Relaxed surfaces of CaY3H6 (R-3m)

Miller indices refer to the conventional cell with roughly a = 3.7 Å, c = 37.1 Å. A slab's termination, or an adsorbate's site, needn't be the most stable one. Unless it was free, the lattice is the bulk crystal's, which may come from another functional.

A (0001) slab (1 Ca, 6 H and 3 Y atoms), relaxed in r2SCAN with the first 5 atoms held:
10
Lattice="3.6997 0 0 -1.8498 3.204 0 0 0 25.0579" pbc="T T F"
Y 0 2.136 10.717
H 1.85 1.068 11.457
H 0 2.136 12.945
Y 1.85 1.068 13.701
H 0 0 14.457
Ca 0 0 7.687
H 0 0 9.978
H 1.85 1.068 15.986
Y 0 0 16.605
H 0 2.136 17.536
